Relaxed structures: Sb2AsSe2

In Sb2AsSe2, every Sb atom was replaced by P or Bi. Each began in the structure of Sb2AsSe2, and the atoms and the lattice relaxed within its symmetry.

P2AsSe2 (C2/m), unstable to distortion according to a learned potential, relaxed in r2SCAN+D3(BJ) (VASP):
{"group": "C2/m", "cell": {"a": 10.662, "b": 3.608, "c": 12.393, "beta": 114.09}, "sites": [["As", "4i", 0.095, 0, 0.9679], ["P", "4i", 0.0223, 0.5, 0.8289], ["P", "4i", 0.2046, 0.5, 0.6001], ["Se", "4i", 0.1009, 0, 0.4299], ["Se", "4i", 0.2114, 0.5, 0.236]]}

P2AsSe2 (C2/m), unstable to distortion according to a learned potential, relaxed in rev-vdW-DF2 (VASP):
{"group": "C2/m", "cell": {"a": 10.576, "b": 3.654, "c": 12.277, "beta": 114.81}, "sites": [["As", "4i", 0.1007, 0, 0.9717], ["P", "4i", 0.0249, 0.5, 0.8271], ["P", "4i", 0.1994, 0.5, 0.5991], ["Se", "4i", 0.0964, 0, 0.4247], ["Se", "4i", 0.2147, 0.5, 0.2329]]}

Bi2AsSe2 (C2/m), relaxed in rev-vdW-DF2 (VASP):
{"group": "C2/m", "cell": {"a": 11.147, "b": 4.173, "c": 12.981, "beta": 113.02}, "sites": [["As", "4i", 0.1135, 0, 0.006], ["Bi", "4i", 0.0838, 0, 0.3967], ["Bi", "4i", 0.2224, 0.5, 0.1616], ["Se", "4i", 0.011, 0.5, 0.2266], ["Se", "4i", 0.1653, 0.5, 0.5861]]}

Bi2AsSe2 (C2/m), held on the lattice of Sb2AsSe2, relaxed in r2SCAN+D3(BJ) (VASP):
{"group": "C2/m", "cell": {"a": 11.115, "b": 4.031, "c": 12.932, "beta": 114.22}, "sites": [["As", "4i", 0.112, 0, 0.0064], ["Bi", "4i", 0.0821, 0, 0.3956], ["Bi", "4i", 0.2227, 0.5, 0.1632], ["Se", "4i", 0.0128, 0.5, 0.2244], ["Se", "4i", 0.1688, 0.5, 0.5861]]}

Bi2AsSe2 (C2/m), held on the lattice of Sb2AsSe2, relaxed in rev-vdW-DF2 (VASP):
{"group": "C2/m", "cell": {"a": 11.066, "b": 4.081, "c": 12.737, "beta": 114.14}, "sites": [["As", "4i", 0.1133, 0, 0.0041], ["Bi", "4i", 0.0794, 0, 0.3959], ["Bi", "4i", 0.2266, 0.5, 0.1649], ["Se", "4i", 0.0076, 0.5, 0.221], ["Se", "4i", 0.1688, 0.5, 0.5902]]}
